Relaxed crystal structures

Sc2CoRu (Fm-3m), relaxed in r2SCAN:
{"group": "Fm-3m", "cell": {"a": 6.348}, "sites": [["Sc", "8c", 0.25, 0.25, 0.25], ["Co", "4a", 0, 0, 0], ["Ru", "4b", 0.5, 0.5, 0.5]]}
